Relaxed structures from a DFT study of Mo(HCl)(NH)Cl3 adsorbed on Mo/N-terminated β-Mo2N(001)

They can include metastable forms and reference structures, such as a clean host or a free molecule. Learned potentials proposed many of the starting structures, and made any amorphous part.

A slab (Cl4H2Mo73N37), relaxed in rev-vdW-DF2 with the first 72 atoms held:
116
Lattice="12.0037 0 0 -3.0009 9.0027 0 0 0 27.5" pbc="T T F"
Mo 1.511 1.5 6
Mo 7.512 1.5 6
Mo -1.49 4.501 6
Mo 4.511 4.501 6
Mo 1.51 7.502 6
Mo 7.512 7.502 6
N 0.01 0 6.094
N 6.012 0 6.094
N 3.011 3.001 6.094
N 9.013 3.001 6.094
N 0.01 6.002 6.094
N 6.012 6.002 6.094
Mo 4.511 1.5 6.189
Mo 10.513 1.5 6.189
Mo 1.511 4.501 6.189
Mo 7.512 4.501 6.189
Mo -1.49 7.502 6.189
Mo 4.511 7.502 6.189
Mo 3.011 0 7.997
Mo 9.013 0 7.997
Mo 0.01 3.001 7.997
Mo 6.012 3.001 7.997
Mo 3.011 6.002 7.997
Mo 9.013 6.002 7.997
N 1.511 1.5 8.091
N 7.512 1.5 8.091
N -1.49 4.501 8.091
N 4.511 4.501 8.091
N 1.51 7.502 8.091
N 7.512 7.502 8.091
Mo 0.01 0 8.185
Mo 6.012 0 8.185
Mo 3.011 3.001 8.185
Mo 9.013 3.001 8.185
Mo 0.01 6.002 8.185
Mo 6.012 6.002 8.185
Mo 4.511 1.5 9.993
Mo 10.513 1.5 9.993
Mo 1.511 4.501 9.993
Mo 7.512 4.501 9.993
Mo -1.49 7.502 9.993
Mo 4.511 7.502 9.993
N 3.011 0 10.088
N 9.013 0 10.088
N 0.01 3.001 10.088
N 6.012 3.001 10.088
N 3.011 6.002 10.088
N 9.013 6.002 10.088
Mo 1.511 1.5 10.182
Mo 7.512 1.5 10.182
Mo -1.49 4.501 10.182
Mo 4.511 4.501 10.182
Mo 1.51 7.502 10.182
Mo 7.512 7.502 10.182
Mo 0.01 0 11.99
Mo 6.012 0 11.99
Mo 3.011 3.001 11.99
Mo 9.013 3.001 11.99
Mo 0.01 6.002 11.99
Mo 6.012 6.002 11.99
N 4.511 1.5 12.084
N 10.513 1.5 12.084
N 1.511 4.501 12.084
N 7.512 4.501 12.084
N -1.49 7.502 12.084
N 4.511 7.502 12.084
Mo 3.011 0 12.178
Mo 9.013 0 12.178
Mo 0.01 3.001 12.178
Mo 6.012 3.001 12.178
Mo 3.011 6.002 12.178
Mo 9.013 6.002 12.178
N 9.009 3.009 14.042
N 0.023 5.991 14.047
N -2.983 8.999 14.043
N 6.015 0.002 14.057
Mo 1.516 1.476 14.113
N 3.016 2.999 14.051
Mo 10.492 4.501 14.113
N 6.001 6.017 14.054
Mo 7.54 1.504 14.155
Mo 10.501 1.489 14.239
Mo 1.553 4.534 14.247
Mo 4.504 4.502 14.16
Mo -1.495 7.478 14.25
Mo 1.519 7.494 14.158
Mo 7.51 7.535 14.155
Mo 4.507 1.493 14.264
Mo 7.513 4.524 14.253
Mo 4.487 7.486 14.255
Mo 3.023 0 15.968
Mo 3.041 3.021 16.047
Mo 5.994 2.995 15.97
Mo 0.029 6.028 16.037
Mo 3.007 5.995 15.972
Mo 5.995 5.967 16.043
Mo 9.01 6 15.961
Mo 9.022 0.019 16.099
Mo 11.946 0.036 16.111
Mo 9.056 2.943 16.115
Mo -0.007 2.977 16.108
Mo 2.971 8.985 16.051
N 1.578 1.468 16.211
N 7.44 1.51 16.247
N -1.504 4.558 16.217
N 7.5 7.447 16.255
N 4.5 4.51 16.361
N 1.522 7.484 16.358
Mo 10.589 1.584 18.136
N -0.077 2.904 18.111
Cl 8.794 3.222 18.547
Cl -2.781 8.772 18.562
Cl 5.841 8.846 18.559
H 0.432 3.413 18.844
H 11.614 0.743 20.885
Cl 10.765 1.73 20.855

A slab (Cl4H2Mo73N37), relaxed in rev-vdW-DF2 with the first 72 atoms held:
116
Lattice="12.0037 0 0 -3.0009 9.0027 0 0 0 27.5" pbc="T T F"
Mo 1.511 1.5 6
Mo 7.512 1.5 6
Mo -1.49 4.501 6
Mo 4.511 4.501 6
Mo 1.51 7.502 6
Mo 7.512 7.502 6
N 0.01 0 6.094
N 6.012 0 6.094
N 3.011 3.001 6.094
N 9.013 3.001 6.094
N 0.01 6.002 6.094
N 6.012 6.002 6.094
Mo 4.511 1.5 6.189
Mo 10.513 1.5 6.189
Mo 1.511 4.501 6.189
Mo 7.512 4.501 6.189
Mo -1.49 7.502 6.189
Mo 4.511 7.502 6.189
Mo 3.011 0 7.997
Mo 9.013 0 7.997
Mo 0.01 3.001 7.997
Mo 6.012 3.001 7.997
Mo 3.011 6.002 7.997
Mo 9.013 6.002 7.997
N 1.511 1.5 8.091
N 7.512 1.5 8.091
N -1.49 4.501 8.091
N 4.511 4.501 8.091
N 1.51 7.502 8.091
N 7.512 7.502 8.091
Mo 0.01 0 8.185
Mo 6.012 0 8.185
Mo 3.011 3.001 8.185
Mo 9.013 3.001 8.185
Mo 0.01 6.002 8.185
Mo 6.012 6.002 8.185
Mo 4.511 1.5 9.993
Mo 10.513 1.5 9.993
Mo 1.511 4.501 9.993
Mo 7.512 4.501 9.993
Mo -1.49 7.502 9.993
Mo 4.511 7.502 9.993
N 3.011 0 10.088
N 9.013 0 10.088
N 0.01 3.001 10.088
N 6.012 3.001 10.088
N 3.011 6.002 10.088
N 9.013 6.002 10.088
Mo 1.511 1.5 10.182
Mo 7.512 1.5 10.182
Mo -1.49 4.501 10.182
Mo 4.511 4.501 10.182
Mo 1.51 7.502 10.182
Mo 7.512 7.502 10.182
Mo 0.01 0 11.99
Mo 6.012 0 11.99
Mo 3.011 3.001 11.99
Mo 9.013 3.001 11.99
Mo 0.01 6.002 11.99
Mo 6.012 6.002 11.99
N 4.511 1.5 12.084
N 10.513 1.5 12.084
N 1.511 4.501 12.084
N 7.512 4.501 12.084
N -1.49 7.502 12.084
N 4.511 7.502 12.084
Mo 3.011 0 12.178
Mo 9.013 0 12.178
Mo 0.01 3.001 12.178
Mo 6.012 3.001 12.178
Mo 3.011 6.002 12.178
Mo 9.013 6.002 12.178
N 3.008 3.003 14.048
N 9.02 2.992 14.049
N 6.013 6.003 14.035
N -2.977 8.992 14.047
N 6.001 0.011 14.051
Mo 4.532 4.51 14.125
Mo 10.488 4.494 14.148
N 0.009 5.999 14.053
Mo 7.51 7.471 14.142
Mo 1.512 1.504 14.157
Mo 4.482 1.474 14.247
Mo 7.512 1.532 14.151
Mo 7.511 4.508 14.248
Mo -1.46 7.521 14.25
Mo 1.508 7.501 14.158
Mo 10.52 1.487 14.253
Mo 1.507 4.496 14.259
Mo 4.515 7.516 14.254
Mo 0.021 0.029 16.036
Mo 0.022 3.001 15.974
Mo 2.975 2.979 16.043
Mo 0.056 6.011 16.047
Mo 3.009 5.999 15.969
Mo 0.014 9 15.963
Mo 3.012 8.958 16.04
Mo 6.012 8.995 15.961
Mo 6.032 3.029 16.075
Mo 8.963 3.035 16.134
Mo 8.994 5.966 16.075
N 7.509 1.44 16.247
N -1.423 4.487 16.238
N 4.449 4.502 16.22
Mo 6.069 5.959 16.186
N 7.53 7.552 16.248
N 1.52 1.483 16.354
N 1.508 7.511 16.358
Mo 7.434 4.544 18.171
N 6.124 5.896 18.194
Cl 5.801 2.763 18.519
Cl 9.252 6.157 18.54
Cl 9.193 2.788 18.583
H 5.663 6.383 18.971
Cl 7.327 4.695 20.905
H 8.33 5.524 20.952

A slab (Cl4H2Mo73N37), relaxed in rev-vdW-DF2 with the first 72 atoms held:
116
Lattice="12.0037 0 0 -3.0009 9.0027 0 0 0 27.5" pbc="T T F"
Mo 1.511 1.5 6
Mo 7.512 1.5 6
Mo -1.49 4.501 6
Mo 4.511 4.501 6
Mo 1.51 7.502 6
Mo 7.512 7.502 6
N 0.01 0 6.094
N 6.012 0 6.094
N 3.011 3.001 6.094
N 9.013 3.001 6.094
N 0.01 6.002 6.094
N 6.012 6.002 6.094
Mo 4.511 1.5 6.189
Mo 10.513 1.5 6.189
Mo 1.511 4.501 6.189
Mo 7.512 4.501 6.189
Mo -1.49 7.502 6.189
Mo 4.511 7.502 6.189
Mo 3.011 0 7.997
Mo 9.013 0 7.997
Mo 0.01 3.001 7.997
Mo 6.012 3.001 7.997
Mo 3.011 6.002 7.997
Mo 9.013 6.002 7.997
N 1.511 1.5 8.091
N 7.512 1.5 8.091
N -1.49 4.501 8.091
N 4.511 4.501 8.091
N 1.51 7.502 8.091
N 7.512 7.502 8.091
Mo 0.01 0 8.185
Mo 6.012 0 8.185
Mo 3.011 3.001 8.185
Mo 9.013 3.001 8.185
Mo 0.01 6.002 8.185
Mo 6.012 6.002 8.185
Mo 4.511 1.5 9.993
Mo 10.513 1.5 9.993
Mo 1.511 4.501 9.993
Mo 7.512 4.501 9.993
Mo -1.49 7.502 9.993
Mo 4.511 7.502 9.993
N 3.011 0 10.088
N 9.013 0 10.088
N 0.01 3.001 10.088
N 6.012 3.001 10.088
N 3.011 6.002 10.088
N 9.013 6.002 10.088
Mo 1.511 1.5 10.182
Mo 7.512 1.5 10.182
Mo -1.49 4.501 10.182
Mo 4.511 4.501 10.182
Mo 1.51 7.502 10.182
Mo 7.512 7.502 10.182
Mo 0.01 0 11.99
Mo 6.012 0 11.99
Mo 3.011 3.001 11.99
Mo 9.013 3.001 11.99
Mo 0.01 6.002 11.99
Mo 6.012 6.002 11.99
N 4.511 1.5 12.084
N 10.513 1.5 12.084
N 1.511 4.501 12.084
N 7.512 4.501 12.084
N -1.49 7.502 12.084
N 4.511 7.502 12.084
Mo 3.011 0 12.178
Mo 9.013 0 12.178
Mo 0.01 3.001 12.178
Mo 6.012 3.001 12.178
Mo 3.011 6.002 12.178
Mo 9.013 6.002 12.178
N 6.014 0.016 14.043
N 3.015 2.997 14.048
Mo -1.484 4.504 14.025
N 0.027 6.018 14.045
N 6.007 6.01 14.041
N 0.017 0 14.061
Mo 7.504 1.519 14.074
N 9.001 2.993 14.073
Mo 4.496 4.517 14.076
Mo 7.524 7.475 14.15
Mo 1.522 1.496 14.17
Mo 1.526 7.528 14.169
Mo 4.514 1.494 14.28
Mo 10.497 1.516 14.26
Mo 1.518 4.516 14.251
Mo 7.521 4.481 14.275
Mo -1.5 7.5 14.254
Mo 4.482 7.496 14.279
Mo 0.028 3.008 15.93
Mo 9.043 6.005 15.943
Mo 2.973 0.004 15.967
Mo 11.987 0 16.045
Mo 2.972 2.973 16.038
Mo 0.004 6 16.036
Mo 2.992 5.987 15.962
Mo 6.016 5.986 16.029
Mo 6.058 8.975 15.965
Mo 6 3.043 16.146
N -1.463 4.494 16.137
Mo 2.873 8.914 16.109
N 7.459 1.339 16.215
Mo 9.011 3.061 16.249
N 4.443 4.526 16.191
N 1.421 7.443 16.336
N 7.548 7.437 16.296
N 1.488 1.482 16.353
Mo 7.584 2.055 18.153
N 9.033 3.32 18.178
Cl 9.122 0.077 18.499
Cl 5.829 0.17 18.595
Cl 5.845 3.645 18.597
H 9.487 3.909 18.886
H 8.602 1.047 20.781
Cl 7.815 2.088 20.838
